Relaxed surfaces of Sr4TiTa3O12 (Im-3m)

Miller indices refer to the conventional cell with roughly a = 8.0 Å. A slab's termination, or an adsorbate's site, needn't be the most stable one. Unless it was free, the lattice is the bulk crystal's, which may come from another functional.

A (310) slab (60 O, 20 Sr, 15 Ta and 5 Ti atoms), relaxed in r2SCAN with the first 36 atoms held:
100
Lattice="8.0113 0 0 -4.0057 12.667 0 0 0 28.067" pbc="T T F"
Sr 2.003 0 12.133
Sr 6.008 0 12.133
O -2.003 6.334 12.133
Ta 0 6.334 12.133
O 2.003 6.334 12.133
Ta 4.006 6.334 12.133
O 0 1.9 12.767
O 4.006 1.899 12.771
O 0 8.234 12.767
O 4.006 8.229 12.765
Sr 2.003 3.8 13.4
Sr 6.008 3.8 13.4
O -1.998 10.134 13.4
Ta 0 10.134 13.4
O 1.998 10.134 13.4
Ti 4.006 10.134 13.4
O 0 5.702 14.029
O 4.006 5.7 14.034
O 0 12.034 14.034
O 4.006 12.038 14.035
Ta 0 1.267 14.667
O 2.003 1.267 14.667
Ta 4.006 1.267 14.667
O 6.008 1.267 14.667
Sr -2.003 7.6 14.667
Sr 2.003 7.6 14.667
O 0 3.162 15.299
O 4.006 3.167 15.3
O 0 9.5 15.3
O 4.006 9.499 15.305
Ti 0 5.067 15.934
O 2.007 5.067 15.934
Ta 4.006 5.067 15.934
O 6.004 5.067 15.934
Sr -2.003 11.4 15.934
Sr 2.003 11.4 15.934
O 0 12.483 7.881
O 4.006 12.59 7.95
Sr 2.07 1.282 8.481
Sr 5.941 1.282 8.481
O 4.006 9.655 8.844
O -2.027 7.551 8.931
O 2.027 7.551 8.931
Ta 4.006 7.705 8.887
O 0 3.093 9.011
O 4.006 3.067 9.049
Ti 0 7.648 9.038
O 0 9.595 9.132
Ta 0 11.492 9.448
Ta 4.006 11.502 9.449
Sr 2.041 4.867 9.586
Sr 5.97 4.867 9.586
O -2.006 11.534 9.676
O 2.006 11.534 9.676
O 0 6.106 10.069
O 4.006 6.182 10.057
O 4.006 0.6 10.431
O 0 0.606 10.48
Ta 0 2.543 10.859
O 1.994 2.529 10.889
Ti 4.006 2.537 10.889
O 6.017 2.529 10.889
Sr -2.012 9.18 10.967
Sr 2.012 9.18 10.967
O 0 10.813 11.536
O 4.006 10.765 11.467
O 4.006 4.332 11.735
O 0 4.3 11.767
O 4.006 0.57 16.52
O 0 0.582 16.553
O 0 6.972 16.581
O 4.006 6.98 16.567
Sr 2.013 2.547 17.214
Sr 5.999 2.547 17.214
O -2.002 8.893 17.214
O 2.002 8.893 17.214
Ta 4.006 8.878 17.223
Ta 0 8.834 17.271
O 4.006 10.802 17.724
O 0 4.233 17.767
O 4.006 4.321 17.781
O 0 10.767 17.785
Ti 4.006 0.135 18.423
O -2.014 12.642 18.44
O 2.014 12.642 18.44
Ta 0 0.134 18.554
O 4.006 1.911 19.019
Sr -2.015 6.562 19.1
Sr 2.015 6.562 19.1
O 0 8.349 19.143
O 4.006 8.393 19.12
O 0 1.86 19.334
Sr -2.012 10.312 19.493
Sr 2.012 10.312 19.493
O 2 3.781 19.624
Ta 4.006 3.84 19.612
O 6.011 3.781 19.624
Ta 0 3.878 19.602
O 0 5.6 20.271
O 4.006 5.582 20.276

A (310) slab (60 O, 20 Sr, 15 Ta and 5 Ti atoms), relaxed in r2SCAN with the first 40 atoms held:
100
Lattice="8.0113 0 0 -4.0057 12.667 0 0 0 27.4351" pbc="T T F"
Ta 0 2.533 11.5
O 1.998 2.533 11.5
Ti 4.006 2.533 11.5
O 6.013 2.533 11.5
Sr -2.003 8.867 11.5
Sr 2.003 8.867 11.5
O 0 4.433 12.133
O 4.006 4.438 12.135
O 0 10.767 12.133
O 4.006 10.768 12.129
Sr 2.003 0 12.767
Sr 6.008 0 12.767
O -2.003 6.334 12.767
Ta 0 6.334 12.767
O 2.003 6.334 12.767
Ta 4.006 6.334 12.767
O 0 1.9 13.4
O 4.006 1.899 13.405
O 0 8.234 13.4
O 4.006 8.229 13.399
Sr 2.003 3.8 14.034
Sr 6.008 3.8 14.034
O -1.998 10.134 14.034
Ta 0 10.134 14.034
O 1.998 10.134 14.034
Ti 4.006 10.134 14.034
O 0 5.702 14.663
O 4.006 5.7 14.667
O 0 12.034 14.667
O 4.006 12.038 14.668
Ta 0 1.267 15.3
O 2.003 1.267 15.3
Ta 4.006 1.267 15.3
O 6.008 1.267 15.3
Sr -2.003 7.6 15.3
Sr 2.003 7.6 15.3
O 0 3.162 15.932
O 4.006 3.167 15.934
O 0 9.5 15.934
O 4.006 9.499 15.938
O 4.006 6.162 7.252
O 0 6.242 7.375
O 1.99 4.135 8.023
O 6.021 4.135 8.023
Ta 4.006 4.395 7.977
Ta 0 4.481 7.97
Sr -2.068 9.953 7.975
Sr 2.068 9.953 7.975
O 4.006 12.017 8.38
O 0 12.217 8.397
Ta 4.006 7.323 8.778
Ti 0 7.358 8.917
Sr 2.058 1.412 9.039
Sr 5.953 1.412 9.039
O -2.022 7.551 9.003
O 2.022 7.551 9.003
O 0 3.06 9.525
O 4.006 3.061 9.49
O 0 9.518 9.499
O 4.006 9.466 9.662
Ta 0 11.435 10.139
O -1.998 11.356 10.244
O 1.998 11.356 10.244
Ta 4.006 11.38 10.199
Sr 2.024 5.131 10.441
Sr 5.987 5.131 10.441
O 0 0.609 10.909
O 4.006 0.62 10.918
O 0 7.006 10.901
O 4.006 6.998 10.897
Ti 0 5.045 16.628
Ta 4.006 5.049 16.639
O 2.018 5.073 16.553
O 5.994 5.073 16.553
Sr -1.991 11.298 16.638
Sr 1.991 11.298 16.638
O 0 7.016 17.016
O 4.006 7.001 16.971
O 0 0.499 17.143
O 4.006 0.502 17.107
O -2.004 8.776 17.731
O 2.004 8.776 17.731
Ta 4.006 8.844 17.94
Ta 0 8.846 17.979
Sr 1.999 2.662 18.355
Sr 6.013 2.662 18.355
O 0 4.628 18.449
O 0 10.708 18.388
O 4.006 4.616 18.495
O 4.006 10.692 18.483
Ti 4.006 0.072 18.918
Ta 0 0.04 18.966
Sr -1.945 6.412 18.951
Sr 1.945 6.412 18.951
O -2.027 12.601 18.951
O 2.027 12.601 18.951
O 4.006 1.742 19.497
O 4.006 7.794 19.472
O 0 1.776 19.608
O 0 7.86 19.551

A (100) slab (36 O, 12 Sr, 9 Ta and 3 Ti atoms), relaxed in r2SCAN with the first 20 atoms held:
60
Lattice="8.0113 0 0 0 8.0113 0 0 0 25.4187" pbc="T T F"
O 0 0 11.715
O 4.006 0 11.71
Sr 2.003 2.003 11.71
Sr 6.008 2.003 11.71
O 0 4.006 11.71
O 4.006 4.006 11.706
Sr 2.003 6.008 11.71
Sr 6.008 6.008 11.71
Ta 0 0 13.713
O 2.003 0 13.713
Ta 4.006 0 13.713
O 6.008 0 13.713
O 0 2.003 13.713
O 4.006 1.998 13.713
Ta 0 4.006 13.713
O 1.998 4.006 13.713
Ti 4.006 4.006 13.713
O 6.013 4.006 13.713
O 0 6.008 13.713
O 4.006 6.013 13.713
O 4.006 0 7.732
O 0 4.006 7.732
O 0 0 7.76
O 4.006 4.006 7.757
Sr 1.92 1.92 7.872
Sr 6.091 1.92 7.872
Sr 1.92 6.091 7.872
Sr 6.091 6.091 7.872
Ti 0 0 9.719
O 2.005 0 9.722
Ta 4.006 0 9.673
O 6.007 0 9.722
O 0 2.005 9.722
O 4.006 1.997 9.73
Ta 0 4.006 9.673
O 1.997 4.006 9.73
Ta 4.006 4.006 9.679
O 6.014 4.006 9.73
O 0 6.007 9.722
O 4.006 6.014 9.73
O 0 0 15.708
O 4.006 0 15.723
O 0 4.006 15.723
O 4.006 4.006 15.709
Sr 1.989 1.989 15.83
Sr 6.022 1.989 15.83
Sr 1.989 6.022 15.83
Sr 6.022 6.022 15.83
Ti 0 0 17.591
Ta 4.006 0 17.631
Ta 0 4.006 17.631
Ta 4.006 4.006 17.602
O 2.019 0 17.655
O 5.992 0 17.655
O 0 2.019 17.655
O 4.006 2.01 17.679
O 2.01 4.006 17.679
O 6.001 4.006 17.679
O 0 5.992 17.655
O 4.006 6.001 17.679

A (211) slab (48 O, 16 Sr, 12 Ta and 4 Ti atoms), relaxed in r2SCAN:
80
Lattice="6.938 0 0 0 11.3297 0 0 0 28.4824" pbc="T T F"
O 5.052 9.846 7.639
Sr 3.157 8.308 7.699
O 3.1 5.915 8.05
Ta 6.531 8.779 8.168
O 5.665 7.102 8.274
O 5.67 4.36 8.532
O 6.046 0.904 8.765
Sr 0.914 5.408 9.075
Sr 1.421 0.341 9.178
Ta 4.547 5.629 9.211
Ti 5.018 10.927 9.302
O 1.213 2.962 9.415
O 1.068 8.305 9.376
O 3.271 9.899 9.851
O 3.442 1.437 10.275
Sr 5.756 2.699 10.344
O 3.586 4.321 10.386
O 3.626 7.193 10.376
Ta 2.331 2.887 10.895
O 5.93 5.807 10.854
Ta 2.345 8.529 10.986
Sr 5.853 8.385 11.249
O 5.599 11.044 11.202
O 1.016 1.459 11.678
O 1.181 9.981 11.72
O 1.275 4.309 11.913
O 1.24 7.191 11.951
Ta 0.019 0.016 12.615
Sr 3.468 0.078 12.559
Sr 3.473 5.685 12.571
Ti 6.915 5.668 12.564
O 3.51 8.759 12.618
O 3.365 2.671 12.689
O 5.705 4.249 13.301
O 5.681 7.064 13.372
O 5.83 1.413 13.512
O 5.934 9.9 13.595
O 1.295 0.04 14.135
Sr 1.119 2.877 14.142
Ta 4.621 2.861 14.172
O 1.017 5.704 14.348
Sr 1.194 8.542 14.34
Ta 4.63 8.526 14.311
O 3.316 4.235 14.887
O 3.421 7.078 14.97
O 3.57 1.4 15.111
O 3.545 9.914 15.181
O 5.886 8.336 15.794
Ti 2.335 0.003 15.918
Sr 5.778 0.02 15.911
O 5.74 3.094 15.864
Ta 2.294 5.681 15.868
Sr 5.783 5.743 15.924
O 1.072 1.526 16.531
O 1.038 9.974 16.569
O 1.132 4.316 16.762
O 1.296 7.123 16.805
Sr 3.398 2.72 17.234
O 3.652 5.379 17.28
Ta 6.906 2.864 17.497
O 3.32 0.142 17.628
Ta 6.92 8.551 17.587
O 5.624 1.529 18.106
Sr 3.495 8.364 18.139
O 5.664 9.986 18.096
O 5.809 7.102 18.208
O 5.98 4.234 18.631
O 1.245 2.64 19.106
O 1.1 8.627 19.067
Ti 4.233 5.262 19.18
Sr 0.891 6.006 19.305
Ta 4.704 11.294 19.272
Sr 1.398 11.073 19.408
O 3.205 6.569 19.717
O 3.581 10.025 19.95
O 3.585 1.437 20.208
Ta 2.72 3.114 20.314
O 6.15 0.25 20.432
Sr 6.094 2.643 20.783
O 4.198 4.181 20.844

A (411) slab (72 O, 24 Sr, 18 Ta and 6 Ti atoms), relaxed in r2SCAN with the first 44 atoms held:
120
Lattice="11.3297 0 0 -5.6649 12.017 0 0 0 26.7308" pbc="T T F"
O 1.419 2.667 11.477
O 4.249 2.67 11.478
O 7.081 2.67 11.478
O 9.91 2.667 11.477
Ti 0 4.006 11.95
Ta 5.665 4.006 11.95
Sr -2.832 10.014 11.95
Sr 2.832 10.014 11.95
O 5.665 10.016 11.945
O 0 10.013 11.954
O -1.419 5.344 12.423
O 1.419 5.344 12.423
O 4.249 5.341 12.422
O 7.081 5.341 12.422
Sr 0 0.668 12.894
O 2.832 0.668 12.894
Sr 5.665 0.668 12.894
O 8.497 0.668 12.894
Ta -2.832 6.676 12.894
Ta 2.832 6.676 12.894
O -1.416 8.011 13.366
O 1.416 8.011 13.366
O 4.245 8.008 13.365
O 7.084 8.008 13.365
O 0 3.337 13.842
Sr 2.832 3.338 13.838
O 5.665 3.34 13.834
Sr 8.497 3.338 13.838
Ta 0 9.347 13.838
Ti 5.665 9.347 13.838
O -4.245 10.685 14.311
O -1.416 10.682 14.31
O 1.416 10.682 14.31
O 4.245 10.685 14.311
Ta 2.832 0 14.782
Ta 8.497 0 14.782
O -2.832 6.008 14.782
Sr 0 6.008 14.782
O 2.832 6.008 14.782
Sr 5.665 6.008 14.782
O 1.416 1.335 15.254
O 4.245 1.332 15.253
O 7.084 1.332 15.253
O 9.914 1.335 15.254
O 5.67 3.989 7.497
O 1.537 7.19 7.583
O 1.193 4.174 7.888
Ti 5.656 5.477 8.371
Ta 0.452 5.779 8.36
Sr -2.701 11.231 8.387
Sr 2.602 11.258 8.443
O 0.016 11.603 8.378
O 5.824 11.651 8.354
O -1.333 6.654 8.619
O 4.118 6.535 8.706
O 7.22 6.535 8.68
Sr 5.665 2.008 8.953
Sr 0.255 2.114 9.027
Ta 2.613 7.789 9.048
O 2.874 1.837 9.127
O 8.445 1.961 9.115
Ta -2.745 7.887 9.105
O 4.184 9.366 9.544
O -4.248 9.324 9.613
O 1.424 9.326 9.609
O -1.459 9.352 9.61
Ta 5.652 10.628 9.936
Ti -0.009 10.649 10.009
Sr 2.848 4.581 10.131
O 5.661 4.69 10.093
Sr 8.636 4.675 10.112
O -0.094 4.789 10.079
O 1.468 11.964 10.636
O 4.225 11.974 10.579
O -1.443 11.946 10.663
O -4.229 11.951 10.672
Ta 8.515 1.353 10.92
Ta 2.841 1.305 10.958
O 2.845 7.398 11.028
O -2.855 7.453 11.037
Sr 5.614 7.506 11.02
Sr 0.006 7.43 11.145
Sr -2.943 8.595 15.594
Sr 2.829 8.598 15.575
Ta 0.015 2.692 15.745
Ti 5.715 2.693 15.734
O 0.039 8.622 15.688
O 5.691 8.64 15.711
O -1.382 4.102 16.053
O 1.417 4.056 16.108
O 4.294 4.105 16.093
O 7.087 4.089 16.071
Sr 5.757 11.337 16.507
O 2.816 11.289 16.636
O -3.001 11.333 16.651
Sr 0.169 11.474 16.73
Ta 2.839 5.352 16.799
Ta 8.468 5.381 16.771
O -1.394 6.657 17.113
O 1.33 6.582 17.226
O 6.992 6.631 17.17
O 4.244 6.717 17.157
O -0.101 2.203 17.6
O 5.732 2.175 17.559
Ti -0.07 8.157 17.566
Sr 3.23 1.841 17.679
Sr 8.634 1.867 17.75
Ta 5.521 8.253 17.663
O -4.187 9.346 18.01
O 1.491 9.378 17.967
Sr 5.674 4.603 18.237
Sr -0.058 4.684 18.299
O 2.934 4.349 18.405
O 8.578 4.369 18.384
Ta -2.361 10.156 18.365
Ta 3.217 10.168 18.382
O -1.473 11.734 18.692
O -1.207 8.793 18.965
O 4.413 8.831 19.133
O 3.599 11.817 19.064

A (210) slab (72 O, 24 Sr, 18 Ta and 6 Ti atoms), relaxed in r2SCAN with the first 40 atoms held:
120
Lattice="8.0113 0 0 0 17.9139 0 0 0 25.2588" pbc="T T F"
Ta 0 0 11.287
O 2.003 0 11.287
Ta 4.006 0 11.287
O 6.008 0 11.287
O 0 4.481 11.283
O 4.006 4.478 11.287
Ta 0 8.957 11.287
O 1.998 8.957 11.287
Ti 4.006 8.957 11.287
O 6.013 8.957 11.287
O 0 13.433 11.291
O 4.006 13.435 11.287
O 0 1.787 12.181
O 4.006 1.791 12.183
Sr 2.003 6.27 12.183
Sr 6.008 6.27 12.183
O 0 10.748 12.183
O 4.006 10.752 12.185
Sr 2.003 15.227 12.183
Sr 6.008 15.227 12.183
Ti 0 3.583 13.078
O 2.007 3.583 13.078
Ta 4.006 3.583 13.078
O 6.004 3.583 13.078
O 0 8.061 13.078
O 4.006 8.059 13.082
Ta 0 12.54 13.078
O 2.003 12.54 13.078
Ta 4.006 12.54 13.078
O 6.008 12.54 13.078
O 0 17.018 13.078
O 4.006 17.02 13.074
Sr 2.003 0.896 13.974
Sr 6.008 0.896 13.974
O 0 5.378 13.976
O 4.006 5.374 13.974
Sr 2.003 9.853 13.974
Sr 6.008 9.853 13.974
O 0 14.331 13.974
O 4.006 14.327 13.972
O 4.006 6.512 7.885
O 0 6.613 7.933
O 4.006 15.656 7.884
O 1.99 1.71 7.975
O 6.021 1.71 7.975
O 0 15.568 7.979
Ti 4.006 1.94 8.067
Ta 0 1.876 8.153
O 2.001 10.69 8.239
O 6.011 10.69 8.239
Sr 2.02 7.961 8.313
Sr 5.991 7.961 8.313
Ta 0 10.828 8.311
Ta 4.006 10.772 8.261
O 0 3.777 8.459
O 4.006 12.712 8.517
Sr 1.972 16.921 8.466
Sr 6.039 16.921 8.466
O 0 12.704 8.627
O 4.006 3.575 8.831
O 0 0.275 9.222
O 0 9.128 9.202
O 4.006 9.163 9.215
Ta 4.006 14.48 9.299
O 4.006 0.688 9.429
Ta 0 5.495 9.389
Ta 4.006 5.516 9.423
Ti 0 14.499 9.358
O 2.001 5.443 9.602
O 6.01 5.443 9.602
O 2.037 14.469 9.618
O 5.974 14.469 9.618
Sr 1.977 2.939 10.518
Sr 6.034 2.939 10.518
Sr 1.993 12.014 10.49
Sr 6.019 12.014 10.49
O 4.006 16.086 10.563
O 0 7.031 10.69
O 4.006 7.017 10.651
O 0 16.03 10.668
O 4.006 2.515 14.745
O 0 11.481 14.722
O 0 2.529 14.75
O 4.006 11.492 14.763
Ta 0 7.112 14.924
O 2.002 7.166 14.881
Ta 4.006 7.168 14.878
O 6.009 7.166 14.881
Ta 0 16.107 14.931
O 1.991 16.135 14.876
Ti 4.006 16.114 14.913
O 6.02 16.135 14.876
O 0 0.004 15.692
O 4.006 0.001 15.682
O 4.006 8.957 15.669
O 0 8.921 15.756
Sr 2.005 4.633 16.301
Sr 6.006 4.633 16.301
Sr 2.03 13.612 16.286
Sr 5.981 13.612 16.286
O 2.001 1.741 16.587
O 6.011 1.741 16.587
Ta 0 1.946 16.616
O 2.016 10.675 16.579
O 5.995 10.675 16.579
Ti 0 10.942 16.555
Ta 4.006 1.905 16.664
O 0 6.381 16.695
O 4.006 6.437 16.683
Ta 4.006 10.901 16.696
O 0 15.386 16.708
O 4.006 15.399 16.661
Sr 2.039 8.256 17.339
Sr 5.972 8.256 17.339
O 0 12.539 17.256
Sr 2.08 17.131 17.309
Sr 5.931 17.131 17.309
O 0 3.591 17.414
O 4.006 3.584 17.404
O 4.006 12.559 17.454

A (321) slab (60 O, 20 Sr, 15 Ta and 5 Ti atoms), relaxed in r2SCAN with the first 34 atoms held:
100
Lattice="6.938 0 0 -2.3127 17.3065 0 0 0 26.1056" pbc="T T F"
O 5.779 4.018 11.443
O 3.466 8.341 11.448
O 1.156 12.671 11.447
O -1.156 16.997 11.447
O 1.159 2.47 11.98
Ta 2.313 6.799 11.982
Sr 5.782 6.799 11.982
O 3.466 11.128 11.985
Sr 1.156 15.452 11.982
Ta 4.625 15.452 11.982
O 3.469 0.927 12.518
O 1.159 5.257 12.516
O -1.154 9.58 12.521
O 3.469 13.907 12.518
Ti 0 3.709 13.053
Sr 3.469 3.709 13.053
O 1.156 8.035 13.053
Sr -1.156 12.362 13.053
Ta 2.313 12.362 13.053
O 3.469 16.688 13.053
O 5.779 2.16 13.589
O 3.469 6.49 13.588
O 1.156 10.817 13.588
O -1.159 15.144 13.584
Sr 1.156 0.618 14.123
Ta 4.625 0.618 14.123
O 5.779 4.948 14.126
Ta 0 9.271 14.123
Sr 3.469 9.271 14.123
O 1.159 13.595 14.121
O 1.159 3.399 14.662
O 5.782 7.726 14.659
O 3.469 12.053 14.659
O 1.159 16.383 14.657
O 0.733 6.174 7.683
O 3.599 16.97 7.756
Sr -1.097 10.517 7.936
Ta 6.425 1.479 8.129
Sr 2.861 7.37 8.133
O 0.781 8.858 8.146
Ta -0.395 7.412 8.427
O -1.443 13.346 8.492
O 3.234 4.929 8.552
O 5.735 3.153 8.685
O 1.059 11.764 8.819
Sr -1.177 15.871 8.937
Ti 2.295 16.142 8.978
O 0.978 1.366 9.221
O 1.148 14.594 9.182
O 3.669 10.239 9.338
O 5.709 5.934 9.53
Sr 0.99 4.551 9.565
Ta -0.04 12.949 9.741
Ta 4.484 4.416 9.779
Sr 3.359 12.648 9.766
O 1.104 17.246 9.87
O -1.093 8.638 9.955
O 3.486 15.692 10.34
O 3.488 2.773 10.409
O 1.334 7.036 10.376
Sr 1.212 9.775 10.515
O -1.121 11.463 10.457
Ta 2.297 1.261 10.888
Ti 4.6 9.802 10.852
O -1.01 14.3 11.009
Sr 5.729 1.432 11.181
O 3.552 5.461 11.175
O -1.288 10.512 14.994
Sr 3.535 14.859 14.975
Sr 1.105 5.927 15.1
Ta 4.638 6.067 15.215
Ti -0.052 14.86 15.209
O 3.47 1.798 15.256
O 3.394 4.61 15.517
O 5.893 0.221 15.578
O -1.122 13.207 15.714
O 1.027 9.197 15.838
O 3.169 7.278 16.144
O -1.115 16.077 16.238
Sr 1.196 11.926 16.294
Ta 2.202 3.049 16.384
Ta 4.787 11.657 16.39
Sr 5.784 2.962 16.742
O 3.548 10.084 16.722
O 1.146 1.513 16.779
O 5.404 6.02 16.927
O 1.371 14.596 16.86
O 1.125 4.438 17.138
Ti 2.361 8.594 17.084
Sr 3.337 0.011 17.22
Ta 4.378 16.963 17.441
Sr -0.932 8.536 17.458
O -0.831 11.059 17.546
O 3.447 12.702 17.493
O 3.5 3.17 17.756
Ta 2.914 14.464 17.967
O 5.578 0.952 18.141
Sr 2.985 5.553 18.208
O 1.362 7.76 18.276
O 4.2 15.623 18.796

A (110) slab (96 O, 32 Sr, 24 Ta and 8 Ti atoms), relaxed in r2SCAN with the first 64 atoms held:
160
Lattice="13.2853 0 0 2.4155 13.6642 0 0 0 26.733" pbc="T T F"
Ta 0 0 11.949
Sr 6.643 0 11.949
O 1.807 0.852 11.949
Ti 3.623 1.708 11.949
Sr 10.266 1.708 11.949
O 5.439 2.564 11.949
Sr 0.604 3.416 11.949
Ta 7.247 3.416 11.949
O 9.054 4.268 11.949
Sr 4.227 5.124 11.949
Ti 10.87 5.124 11.949
O 12.686 5.98 11.949
Ta 1.208 6.832 11.949
Sr 7.85 6.832 11.949
O 3.015 7.684 11.949
Ti 4.831 8.54 11.949
Sr 11.474 8.54 11.949
O 6.647 9.396 11.949
Sr 1.812 10.248 11.949
Ta 8.454 10.248 11.949
O 10.262 11.1 11.949
Sr 5.435 11.956 11.949
Ti 12.078 11.956 11.949
O 13.893 12.812 11.949
O 4.229 0.424 13.368
O 12.681 1.281 13.365
O 7.85 2.135 13.365
O 3.018 2.992 13.368
O 11.475 3.84 13.368
O 6.643 4.697 13.365
O 1.812 5.551 13.365
O 10.265 6.408 13.368
O 5.436 7.256 13.368
O 13.889 8.113 13.365
O 9.058 8.967 13.365
O 4.226 9.824 13.368
O 12.683 10.672 13.368
O 7.85 11.529 13.365
O 3.019 12.383 13.365
O 11.472 13.24 13.368
O 6.643 0 14.781
Sr 1.812 0.854 14.781
Ta 8.454 0.854 14.781
O 10.266 1.708 14.781
Sr 5.435 2.562 14.781
Ta 12.078 2.562 14.781
O 0.604 3.416 14.781
Ta 2.416 4.27 14.781
Sr 9.058 4.27 14.781
O 4.227 5.124 14.781
Ta 6.039 5.978 14.781
Sr 12.681 5.978 14.781
O 7.85 6.832 14.781
Sr 3.019 7.686 14.781
Ta 9.662 7.686 14.781
O 11.474 8.54 14.781
Sr 6.643 9.394 14.781
Ta 13.285 9.394 14.781
O 1.812 10.248 14.781
Ta 3.623 11.102 14.781
Sr 10.266 11.102 14.781
O 5.435 11.956 14.781
Ta 7.247 12.81 14.781
Sr 13.889 12.81 14.781
Sr 1.807 0.946 7.619
Sr 10.223 11.105 7.589
O 12.625 1.386 7.689
O 12.697 10.611 7.707
O 3.053 12.338 7.75
O 11.44 13.303 7.705
O 3.025 3.106 7.772
O 9.125 8.892 7.776
Sr 13.876 12.837 7.782
O 4.14 0.479 7.899
O 7.892 11.535 7.869
O 5.326 7.662 8.316
Sr 6.834 9.527 8.911
Ta 7.234 12.842 9.019
Ta 8.499 0.707 9.128
O 10.227 1.791 9.147
Sr 5.235 2.416 9.082
Ta 12.098 2.445 9.125
Ta 2.427 4.168 9.128
Ta 9.693 7.772 9.106
Ta 13.235 9.549 9.118
O 1.846 10.159 9.121
O 6.624 0.119 9.191
O 13.848 3.509 9.168
Ta 5.966 6.178 9.21
Sr 3.021 7.756 9.223
O 11.562 8.393 9.156
Ta 3.584 11.249 9.163
O 5.447 11.823 9.192
Sr 9.061 4.302 9.341
O 4.204 5.263 9.266
O 7.843 6.786 9.257
Sr 12.642 5.947 9.357
O 11.446 3.867 10.515
O 1.775 5.575 10.544
O 13.909 8.102 10.541
O 4.225 9.711 10.463
O 12.648 1.399 10.639
O 7.866 2.184 10.551
O 6.609 4.749 10.568
O 10.294 6.396 10.578
O 12.736 10.556 10.645
O 7.791 11.523 10.626
O 4.315 0.395 10.658
O 3.022 3.133 10.651
O 9.043 8.821 10.652
O 3.044 12.234 10.688
O 11.449 13.386 10.679
O 12.843 1.047 15.924
O 1.751 5.636 15.967
O 9.015 8.947 16.04
O 4.304 9.725 16.023
O 7.921 11.415 15.956
O 5.392 7.248 16.068
O 13.837 8.101 16.101
O 12.755 10.761 16.101
O 11.571 13.216 16.082
O 7.858 1.969 16.33
O 6.68 4.755 16.25
O 10.182 6.405 16.303
O 3.159 12.224 16.371
O 2.922 3.291 16.527
O 6.849 13.649 16.698
O 11.755 3.108 16.92
Ta 10.941 4.826 17.205
Ta 3.65 1.632 17.259
Ti 15.681 13.632 17.313
O 1.845 0.906 17.435
O 5.409 2.561 17.449
Ti 7.189 3.357 17.361
O 9.138 4.055 17.439
O 12.655 5.69 17.378
O 3.017 7.655 17.421
O 6.637 9.316 17.409
O 10.344 11.05 17.409
O 13.939 12.948 17.576
Sr 10.067 1.479 17.716
Ti 1.211 6.721 17.721
Sr 7.783 7.046 17.748
Ta 4.802 8.521 17.724
Ti 8.526 10.13 17.725
Sr 0.764 3.501 17.806
Sr 4.121 5.314 17.772
Sr 5.633 11.642 17.756
Ta 12.096 11.908 17.753
Sr 9.105 13.278 17.824
Sr 11.565 8.599 18.04
Sr 14.996 9.889 18.014
O 1.908 5.357 18.669
O 5.5 7.108 18.729
O 9.171 8.771 18.686
O 4.133 9.92 18.747
O 7.858 11.468 18.703
O 13.798 7.913 18.791
O 11.369 13.305 18.769
O 12.776 10.62 18.856
